Relaxed structures: F-43m TmNiSb(110) on F-43m GaAs(110)

3 cells of TmNiSb(110) on 4 of GaAs(110), with [1-1-2] along [1-10]; the film is strained by +4.7% and +4.7% in the plane and −3.0% along its normal. The learned potential PET-MAD placed the film on the substrate, for up to three pairs of terminations. DFT then relaxed up to 6 Å on each side of the interface, with the rest of the substrate held and the rest of the film rigid, and the same atoms of each slab alone.

The interface (48 As, 48 Ga, 30 Ni, 30 Sb and 30 Tm atoms), relaxed in r2SCAN+rVV10:
186
Lattice="7.9899 0 0 0 11.2994 0 0 0 57.6" pbc="T T F"
As 3.987 1.229 6.856
As 7.982 1.229 6.856
As 3.987 6.878 6.856
As 7.982 6.878 6.856
Ga 1.99 2.421 7.525
Ga 5.985 2.421 7.525
Ga 1.99 8.071 7.525
Ga 5.985 8.071 7.525
Ga 3.994 0.015 9.009
Ga 7.989 0.015 9.009
Ga 3.994 5.665 9.009
Ga 7.989 5.665 9.009
As 1.995 4.246 9.109
As 5.99 4.246 9.109
As 1.995 9.896 9.109
As 5.99 9.896 9.109
As 3.994 1.387 11.075
As 7.989 1.387 11.075
Ga 1.997 2.811 11.107
Ga 5.992 2.811 11.107
As 3.994 7.037 11.075
As 7.989 7.037 11.075
Ga 1.997 8.46 11.107
Ga 5.992 8.46 11.107
Ga 0 0 13.088
Ga 3.995 0 13.088
As 1.998 4.237 13.088
As 5.992 4.237 13.088
Ga 0 5.65 13.088
Ga 3.995 5.65 13.088
As 1.998 9.887 13.088
As 5.992 9.887 13.088
As 0 1.412 15.086
As 3.995 1.412 15.086
Ga 1.998 2.825 15.086
Ga 5.992 2.825 15.086
As 0 7.062 15.086
As 3.995 7.062 15.086
Ga 1.998 8.475 15.086
Ga 5.992 8.475 15.086
Ga 0 0 17.083
Ga 3.995 0 17.083
As 1.998 4.237 17.083
As 5.992 4.237 17.083
Ga 0 5.65 17.083
Ga 3.995 5.65 17.083
As 1.998 9.887 17.083
As 5.992 9.887 17.083
As 0 1.412 19.081
As 3.995 1.412 19.081
Ga 1.998 2.825 19.081
Ga 5.992 2.825 19.081
As 0 7.062 19.081
As 3.995 7.062 19.081
Ga 1.998 8.475 19.081
Ga 5.992 8.475 19.081
Ga 0 0 21.078
Ga 3.995 0 21.078
As 1.998 4.237 21.078
As 5.992 4.237 21.078
Ga 0 5.65 21.078
Ga 3.995 5.65 21.078
As 1.998 9.887 21.078
As 5.992 9.887 21.078
As 0 1.412 23.076
As 3.995 1.412 23.076
Ga 1.998 2.825 23.076
Ga 5.992 2.825 23.076
As 0 7.062 23.076
As 3.995 7.062 23.076
Ga 1.998 8.475 23.076
Ga 5.992 8.475 23.076
Ga 3.933 5.588 25.034
Ga 4.02 0.018 25.077
Ga 7.973 0.022 25.109
As 1.973 4.136 25.121
As 6.01 4.293 25.051
Ga 0.055 5.64 25.059
As 1.997 9.938 25.071
As 5.999 9.876 25.066
Ga 5.945 8.305 26.933
As 4.116 1.523 27.042
As 3.894 7.021 26.969
As 0.056 7.057 27.035
Ga 6.069 3.005 27.104
Ga 1.991 8.561 27.084
As 7.895 1.38 27.208
Ga 1.984 2.713 27.168
As 2.01 10.227 28.941
Ga 4.289 11.291 28.875
Ga 0.106 5.814 29.144
As 5.842 9.357 29.057
Ga 7.609 11.073 29.131
As 1.988 4.166 29.169
As 6.033 4.305 29.209
Ga 3.84 6.071 29.214
Tm 0.446 2.299 31.044
Tm 3.555 9.32 31.04
Ni 0.869 10.439 31.088
Sb 5.644 0.664 31.198
Tm 5.916 6.045 31.312
Sb 0.741 7.636 31.272
Ni 5.776 3.234 31.364
Ni 3.29 6.706 31.448
Sb 3.315 4.107 31.582
Sb 1.864 0.228 33.2
Tm 7.214 9.667 33.208
Ni 1.786 3.033 33.324
Ni 4.591 10.626 33.295
Sb 7.167 4.007 33.389
Ni 7.24 6.915 33.431
Tm 4.448 2.089 33.522
Tm 1.775 5.865 33.525
Sb 4.572 7.787 33.459
Ni 0.543 10.611 35.445
Sb 5.89 0.215 35.489
Tm 0.505 2.085 35.493
Ni 5.898 3.078 35.549
Sb 3.194 4.021 35.547
Tm 5.864 5.885 35.535
Sb 0.535 7.848 35.526
Tm 3.179 9.691 35.471
Ni 3.228 6.881 35.566
Sb 1.878 0.258 37.644
Tm 4.509 2.12 37.645
Ni 1.889 3.091 37.645
Sb 7.205 4.025 37.644
Tm 1.846 5.886 37.645
Ni 7.216 6.857 37.645
Sb 4.542 7.791 37.644
Tm 7.172 9.653 37.645
Ni 4.553 10.624 37.645
Sb 5.873 0.258 39.782
Tm 0.514 2.12 39.784
Ni 5.884 3.091 39.783
Sb 3.21 4.025 39.782
Tm 5.841 5.886 39.784
Ni 3.221 6.857 39.783
Sb 0.547 7.791 39.782
Tm 3.177 9.653 39.784
Ni 0.558 10.624 39.783
Sb 1.878 0.258 41.921
Tm 4.509 2.12 41.922
Ni 1.889 3.091 41.922
Sb 7.205 4.025 41.921
Tm 1.846 5.886 41.922
Ni 7.216 6.857 41.922
Sb 4.542 7.791 41.921
Tm 7.172 9.653 41.922
Ni 4.553 10.624 41.922
Sb 5.873 0.258 44.059
Tm 0.514 2.12 44.06
Ni 5.884 3.091 44.06
Sb 3.21 4.025 44.059
Tm 5.841 5.886 44.06
Ni 3.221 6.857 44.06
Sb 0.547 7.791 44.059
Tm 3.177 9.653 44.06
Ni 0.558 10.624 44.06
Sb 1.878 0.258 46.197
Tm 4.509 2.12 46.198
Ni 1.889 3.091 46.198
Sb 7.205 4.025 46.197
Tm 1.846 5.886 46.198
Ni 7.216 6.857 46.198
Sb 4.542 7.791 46.197
Tm 7.172 9.653 46.198
Ni 4.553 10.624 46.198
Sb 5.875 0.262 48.407
Tm 0.509 2.117 48.387
Ni 5.86 3.076 48.396
Sb 3.212 4.029 48.407
Tm 5.836 5.884 48.387
Ni 3.196 6.843 48.396
Sb 0.549 7.795 48.407
Tm 3.173 9.65 48.387
Ni 0.533 10.609 48.396
Ni 1.826 3.056 50.385
Ni 7.153 6.822 50.385
Ni 4.489 10.589 50.385
Sb 1.929 0.299 50.63
Tm 4.531 2.139 50.558
Sb 7.256 4.065 50.63
Tm 1.867 5.905 50.558
Sb 4.592 7.832 50.63
Tm 7.194 9.672 50.558

The strained slab of F-43m TmNiSb(110) alone (30 Ni, 30 Sb and 30 Tm atoms), relaxed in r2SCAN+rVV10:
90
Lattice="7.9899 0 0 0 11.2994 0 0 0 33.6" pbc="T T F"
Sb 5.918 0.295 7.153
Sb 3.254 4.061 7.153
Sb 0.591 7.828 7.153
Tm 0.506 2.118 7.278
Tm 5.833 5.885 7.278
Tm 3.17 9.651 7.278
Ni 5.864 3.083 7.423
Ni 3.201 6.849 7.423
Ni 0.538 10.616 7.423
Sb 1.895 0.275 9.336
Tm 4.499 2.115 9.326
Ni 1.831 3.049 9.341
Sb 7.221 4.041 9.336
Tm 1.836 5.882 9.326
Ni 7.157 6.815 9.341
Sb 4.558 7.808 9.336
Tm 7.163 9.648 9.326
Ni 4.494 10.582 9.341
Sb 5.869 0.26 11.475
Tm 0.51 2.118 11.478
Ni 5.896 3.099 11.484
Sb 3.206 4.026 11.475
Tm 5.837 5.884 11.478
Ni 3.233 6.866 11.484
Sb 0.543 7.793 11.475
Tm 3.174 9.651 11.478
Ni 0.57 10.633 11.484
Sb 1.883 0.263 13.61
Tm 4.513 2.125 13.611
Ni 1.894 3.096 13.611
Sb 7.209 4.03 13.61
Tm 1.85 5.891 13.611
Ni 7.22 6.862 13.611
Sb 4.546 7.796 13.61
Tm 7.177 9.658 13.611
Ni 4.557 10.629 13.611
Sb 5.878 0.263 15.748
Tm 0.518 2.125 15.749
Ni 5.889 3.096 15.749
Sb 3.214 4.03 15.748
Tm 5.845 5.891 15.749
Ni 3.225 6.862 15.749
Sb 0.551 7.796 15.748
Tm 3.182 9.658 15.749
Ni 0.562 10.629 15.749
Sb 1.883 0.263 17.886
Tm 4.513 2.125 17.887
Ni 1.894 3.096 17.887
Sb 7.209 4.03 17.886
Tm 1.85 5.891 17.887
Ni 7.22 6.862 17.887
Sb 4.546 7.796 17.886
Tm 7.177 9.658 17.887
Ni 4.557 10.629 17.887
Sb 5.878 0.263 20.024
Tm 0.518 2.125 20.026
Ni 5.889 3.096 20.025
Sb 3.214 4.03 20.024
Tm 5.845 5.891 20.026
Ni 3.225 6.862 20.025
Sb 0.551 7.796 20.024
Tm 3.182 9.658 20.026
Ni 0.562 10.629 20.025
Sb 1.883 0.263 22.163
Tm 4.513 2.125 22.164
Ni 1.894 3.096 22.164
Sb 7.209 4.03 22.163
Tm 1.85 5.891 22.164
Ni 7.22 6.862 22.164
Sb 4.546 7.796 22.163
Tm 7.177 9.658 22.164
Ni 4.557 10.629 22.164
Sb 5.88 0.267 24.373
Tm 0.514 2.122 24.352
Ni 5.864 3.081 24.361
Sb 3.216 4.034 24.373
Tm 5.84 5.888 24.352
Ni 3.201 6.848 24.361
Sb 0.553 7.8 24.373
Tm 3.177 9.655 24.352
Ni 0.538 10.614 24.361
Ni 1.83 3.061 26.35
Ni 7.157 6.827 26.35
Ni 4.494 10.594 26.35
Tm 4.535 2.143 26.524
Tm 1.872 5.91 26.524
Tm 7.198 9.676 26.524
Sb 1.933 0.303 26.596
Sb 7.26 4.07 26.596
Sb 4.597 7.836 26.596
